Relaxed surfaces of Ag2GeSeS2 (Cmc21)

Miller indices refer to the conventional cell with roughly a = 11.8 Å, b = 7.0 Å, c = 6.6 Å. A slab's termination, or an adsorbate's site, needn't be the most stable one. Unless it was free, the lattice is the bulk crystal's, which may come from another functional.

A (100) slab (8 Ag, 4 Ge, 8 S and 4 Se atoms), relaxed in PBEsol:
24
Lattice="6.6192 0 0 0 6.9808 0 0 0 24.2734" pbc="T T F"
S 5.733 1.515 7.354
S 2.423 5.466 7.354
Ag 3.684 0.442 7.869
Ag 0.374 6.539 7.869
Se 2.128 2.337 9.102
Se 5.438 4.644 9.102
Ge 6.29 2.392 9.299
Ge 2.981 4.589 9.299
Ag 3.249 1.003 11.052
S 5.706 1.336 11.14
S 2.396 5.644 11.14
Ag 6.558 5.977 11.052
S 2.396 2.154 13.133
S 5.706 4.827 13.133
Ag 6.558 2.487 13.221
Ag 3.249 4.494 13.221
Ge 2.981 1.098 14.975
Ge 6.29 5.883 14.975
Se 5.438 1.153 15.171
Se 2.128 5.828 15.171
Ag 0.374 3.048 16.404
Ag 3.684 3.932 16.404
S 2.423 1.976 16.92
S 5.733 5.005 16.92

A (010) slab (12 Ag, 6 Ge, 12 S and 6 Se atoms), relaxed in PBEsol:
36
Lattice="6.6192 0 0 0 11.8007 0 0 0 22.7695" pbc="T T F"
Se 2.064 5.9 7.07
S 2.619 1.809 7.278
S 2.619 9.992 7.278
Ag 0.374 2.233 8.02
Ag 0.374 9.568 8.02
Ge 0.026 5.9 8.069
S 5.464 4.085 8.328
S 5.464 7.716 8.328
Ge 3.067 0 8.424
Se 5.599 0 8.5
Ag 2.878 3.91 8.563
Ag 2.878 7.89 8.563
Ag 0.036 3.932 10.533
Ag 0.036 7.869 10.533
Se 2.231 0 10.732
Ge 6.373 0 10.784
S 2.475 4.011 11.005
S 2.475 7.789 11.005
S 5.785 1.889 11.764
S 5.785 9.912 11.764
Ge 3.064 5.9 11.985
Se 5.541 5.9 12.038
Ag 3.346 1.969 12.236
Ag 3.346 9.832 12.236
Ag 6.188 1.99 14.207
Ag 6.188 9.811 14.207
Se 2.29 5.9 14.27
Ge 6.376 5.9 14.346
S 2.154 1.815 14.441
S 2.154 9.985 14.441
Ge 3.336 0 14.7
Ag 3.683 3.667 14.75
Ag 3.683 8.134 14.75
S 5.929 4.092 15.491
S 5.929 7.709 15.491
Se 5.374 0 15.699

A (011) slab (20 Ag, 10 Ge, 20 S and 10 Se atoms), relaxed in PBEsol with the first 21 atoms held:
60
Lattice="9.62 0 0 0 11.8007 0 0 0 27.0718" pbc="T T F"
Ge 2.431 5.9 11.702
Ag 2.532 1.987 12.003
Ag 2.532 9.814 12.003
Se 0.201 5.9 12.667
S 0.258 1.866 12.992
S 0.258 9.935 12.992
Ge 5.522 0 13.333
Ag 5.817 3.914 13.449
Ag 5.817 7.887 13.449
S 4.392 1.866 13.633
Se 4.071 5.9 13.558
S 4.392 9.935 13.633
Ge 9.519 0 14.104
Ag -0.001 3.914 14.405
Ag -0.001 7.887 14.405
Se 7.288 0 15.069
S 7.345 4.035 15.393
S 7.345 7.766 15.393
Ge 2.989 5.9 15.734
Ag 3.284 1.987 15.851
Ag 3.284 9.814 15.851
Ge 1.354 0 8.097
S 4.975 1.789 8.092
S 4.975 10.012 8.092
Ag 7.311 1.605 8.231
Ag 7.311 10.196 8.231
S 9.597 1.8 8.617
Se 8.848 5.9 8.637
S 9.597 10.001 8.617
Ag 0.796 4.008 9.264
Ag 0.796 7.792 9.264
Ge 4.758 0 9.382
Ag 5.147 3.461 9.871
Ag 5.147 8.34 9.871
Se 2.592 0 10.35
S 2.832 4.042 10.568
S 2.832 7.759 10.568
Ge 8.102 5.9 10.844
Ag 8.512 1.951 10.897
Ag 8.512 9.85 10.897
Se 6.569 0 11.131
S 7.024 3.999 11.299
S 7.024 7.802 11.299
Se 1.508 0 15.93
S 1.86 4.011 16.016
S 1.86 7.79 16.016
Ge 6.937 5.9 16.569
Ag 7.177 1.988 16.853
Ag 7.177 9.813 16.853
Se 4.702 5.9 17.414
Ag 0.054 3.996 17.652
Ag 0.054 7.805 17.652
S 4.879 1.962 17.766
S 4.879 9.838 17.766
Ge 0.42 0 18.13
Ge 4.118 0 18.165
Se 8.222 5.9 18.549
S 8.908 1.834 18.568
S 8.908 9.967 18.568
Se 2.302 0 19.629

A (101) slab (16 Ag, 8 Ge, 16 S and 8 Se atoms), relaxed in PBEsol with the first 20 atoms held:
48
Lattice="6.9808 0 0 0 13.5304 0 0 0 25.148" pbc="T T F"
S 5.701 4.453 10.35
S 4.77 11.219 10.35
Se 2.393 2.692 11.022
Ag 1.051 4.973 11.029
Se 1.098 9.457 11.022
Ag 2.44 11.739 11.029
Ge 4.675 3.1 11.75
Ge 5.796 9.865 11.75
S 5.701 1.199 12.175
S 4.77 7.964 12.175
Ag 1.051 1.508 12.973
Ag 2.44 8.273 12.973
S 1.279 6.073 13.236
S 2.211 12.838 13.236
Se 4.588 4.311 13.909
Ag 5.93 6.592 13.916
Se 5.883 11.076 13.909
Ag 4.541 13.358 13.916
Ge 2.306 4.719 14.637
Ge 1.185 11.484 14.637
S 1.079 2.644 7.361
S 2.411 9.409 7.361
Se 4.337 0.872 7.856
Se 6.135 7.637 7.856
Ag 1.696 4.723 8.207
Ag 1.794 11.488 8.207
Ag 5.927 2.7 8.637
Ag 4.545 9.466 8.637
Ge 2.3 1.473 8.787
Ge 1.19 8.238 8.787
S 2.403 6.514 9.526
S 1.087 13.279 9.526
Ag 5.58 0.07 9.943
Ag 4.891 6.835 9.943
S 1.155 2.876 15.065
S 2.335 9.641 15.065
Ag 2.433 1.023 16.015
Ag 5.974 3.721 16.018
Ag 1.058 7.788 16.015
Ag 4.497 10.486 16.018
S 4.864 1.198 16.085
S 5.608 7.963 16.085
Se 2.488 5.774 16.853
Ge 4.867 6.115 16.948
Se 1.002 12.539 16.853
Ge 5.604 12.88 16.948
S 5.982 4.812 18.185
S 4.489 11.578 18.185

A (023) slab (24 Ag, 12 Ge, 24 S and 12 Se atoms), relaxed in PBEsol with the first 33 atoms held:
72
Lattice="11.8007 0 0 5.9004 12.3879 0 0 0 25.8305" pbc="T T F"
Se 5.9 7.404 10.93
Ag 3.914 3.246 10.971
Ag 7.887 3.246 10.971
Ge 11.801 8.871 10.99
S 9.935 7.705 11.065
S 13.666 7.705 11.065
Se 11.801 0.83 11.17
Ag 7.887 9.139 11.162
Ag 15.715 9.139 11.162
S 4.035 0.823 11.5
S 7.766 0.823 11.5
Ge 5.9 0.255 12.521
Ag 1.987 0.296 12.836
Ag 9.814 0.296 12.836
Se 11.801 4.454 12.795
S 4.035 4.755 12.93
S 7.766 4.755 12.93
Ge 5.9 5.921 12.855
Ag 9.814 6.188 13.027
Ag 13.787 6.188 13.027
Se 11.801 10.268 13.035
S 7.766 10.261 13.365
S 15.835 10.261 13.365
Ge 5.9 9.693 14.386
Se 5.9 1.504 14.66
Ge 11.801 2.971 14.72
Ag 9.814 9.733 14.701
Ag 13.787 9.733 14.701
S 1.866 1.804 14.795
S 9.935 1.804 14.795
Ag 3.914 3.238 14.892
Ag 7.887 3.238 14.892
Se 5.9 7.317 14.9
S 4.055 1.057 7.022
S 7.745 1.057 7.022
Se 11.801 0.819 7.09
S 4.098 6.512 7.538
S 7.703 6.512 7.538
Ge 5.9 1.757 7.855
Ag 2.087 1.992 8.018
Ag 9.714 1.992 8.018
Ag 4.159 8.734 8.294
Ag 7.641 8.734 8.294
Ge 5.9 6.049 8.727
Se 11.801 10.104 8.987
Ge 5.9 11.94 9.023
Ag 10.161 12.143 9.21
Ag 13.44 12.143 9.21
Ag 9.387 6.154 9.27
Ag 14.215 6.154 9.27
S 7.849 10.85 9.269
S 15.752 10.85 9.269
Se 5.9 3.656 9.397
S 1.853 3.785 9.628
S 9.947 3.785 9.628
Ge 11.801 3.182 10.666
S 9.924 7.362 15.262
S 13.677 7.362 15.262
Ge 11.801 6.385 15.665
Ag 3.843 6.087 15.919
Ag 7.958 6.087 15.919
Ag 7.885 12.102 16.051
Ag 15.717 12.102 16.051
Se 5.9 10.538 16.572
Ge 11.801 12.263 16.555
Se 11.801 4.336 16.724
S 9.972 11.087 16.764
S 13.63 11.087 16.764
S 3.923 4.155 17.304
S 7.877 4.155 17.304
Ge 5.9 3.351 17.524
Se 5.9 1.282 18.537

A (111) slab (12 Ag, 6 Ge, 12 S and 6 Se atoms), relaxed in PBEsol with the first 12 atoms held:
36
Lattice="6.8555 0 0 3.3012 8.9394 0 0 0 26.921" pbc="T T F"
Se 8.074 7.591 11.649
Ag 4.729 4.605 11.684
Ag 5.681 8.519 12.297
S 5.811 2.588 12.645
Ag 1.309 3.246 13.182
S 4.509 6.519 13.239
Ge 9.236 6.889 13.664
S 2.6 1.312 14.052
Ge 4.728 1.771 14.378
S 8.153 5.242 14.646
Ag 5.799 5.84 15.248
Se 9.191 8.772 15.272
Se 1.157 2.537 7.085
S 9.018 6.302 8.044
Ag 8.269 8.508 8.262
Ag 6.138 3.526 8.387
S 4.396 1.786 8.688
Ge 2.195 2.065 9.043
Ag 4.1 7.363 9.076
S 5.792 5.539 9.637
Ge 7.981 5.749 9.919
S 1.272 0.453 10.299
Ag 5.706 1.026 10.678
Se 2.3 3.857 10.837
Ag 1.421 0.581 16.099
Se 4.796 3.529 16.145
Ag 2.578 4.776 16.791
S 5.783 7.542 17.121
S 1.155 2.669 17.415
Ag 8.225 8.208 17.631
Ge 5.941 2.839 18.187
Ge 4.553 6.162 18.255
Ag 2.943 1.741 18.585
S 2.469 6.277 18.75
S 5.096 1.125 19.286
Se 5.808 4.746 19.636

A (110) slab (8 Ag, 4 Ge, 8 S and 4 Se atoms), relaxed in PBEsol:
24
Lattice="6.6192 0 0 0 6.8555 0 0 0 24.5272" pbc="T T F"
Se 2.112 1.214 6.95
S 5.709 5.719 7.188
Ge 0.096 0.644 7.846
Ag 3.417 6.125 7.962
S 5.673 2.084 9.11
Ag 0.029 4.405 9.074
Ag 3.171 1.912 9.244
S 2.474 4.343 9.408
Ag 6.596 0.956 11.129
S 2.435 0.703 11.321
Ge 2.981 5.417 11.267
Se 5.462 5.387 11.3
S 5.745 2.092 13.206
Se 2.152 4.264 13.227
Ge 6.291 4.233 13.26
Ag 3.287 1.84 13.398
S 5.784 5.307 15.119
Ag 6.481 0.883 15.284
S 2.363 0.711 15.418
Ag 3.339 5.245 15.453
Ag 0.108 3.526 16.566
Ge 3.406 2.151 16.681
S 2.4 3.931 17.339
Se 5.422 1.581 17.577

A (112) slab (16 Ag, 8 Ge, 16 S and 8 Se atoms), relaxed in PBEsol with the first 19 atoms held:
48
Lattice="6.8555 0 0 -0.253 13.719 0 0 0 25.7528" pbc="T T F"
Ag 1.175 9.665 10.906
S 1.297 0.851 11.016
S 2.257 7.445 11.162
Ag 5.799 1.221 11.779
Se 4.52 12.501 11.841
Ag 4.611 7.893 11.882
S 5.901 5.781 12.078
Ge 1.174 6.11 12.536
Se 2.336 3.986 12.753
Ag 2.126 13.168 12.755
S 0.954 10.971 12.998
Ge 5.682 11.183 13.52
Ag 4.729 4.402 13.805
S 4.598 9.307 13.914
S 5.811 2.183 14.06
Se 1.218 7.238 14.74
Ag 2.245 9.677 14.678
Ag 1.309 2.63 14.781
S 2.6 0.519 14.977
S 0.846 7.835 7.159
S 4.329 6.132 8.04
Ge 5.926 7.534 8.217
S 5.597 12.529 8.188
Se 1.155 3.892 8.78
Ag 1.92 6.386 8.885
S 2.385 10.826 9.017
Ag 4.984 0.796 9.062
Ag 0.944 12.716 9.382
Ge 4.421 11.301 9.582
Ag 5.797 4.946 9.657
Se 5.662 9.23 9.99
S 4.473 2.765 10.21
Ge 2.253 2.815 10.506
Ge 4.749 0.864 15.501
Se 5.495 12.324 15.653
Ag 5.831 7.962 15.808
S 4.453 5.808 15.853
Ag 1.198 12.405 15.926
Ge 2.326 5.93 16.449
Ag 4.312 10.238 16.747
Ag 5.518 3.885 16.838
S 1.156 4.095 16.874
S 1.959 10.626 17.309
Ag 2.983 2.722 17.362
Ge 0.782 8.844 17.701
Se 5.091 1.513 17.758
S 5.563 8.727 18.225
Se 2.232 7.198 18.487
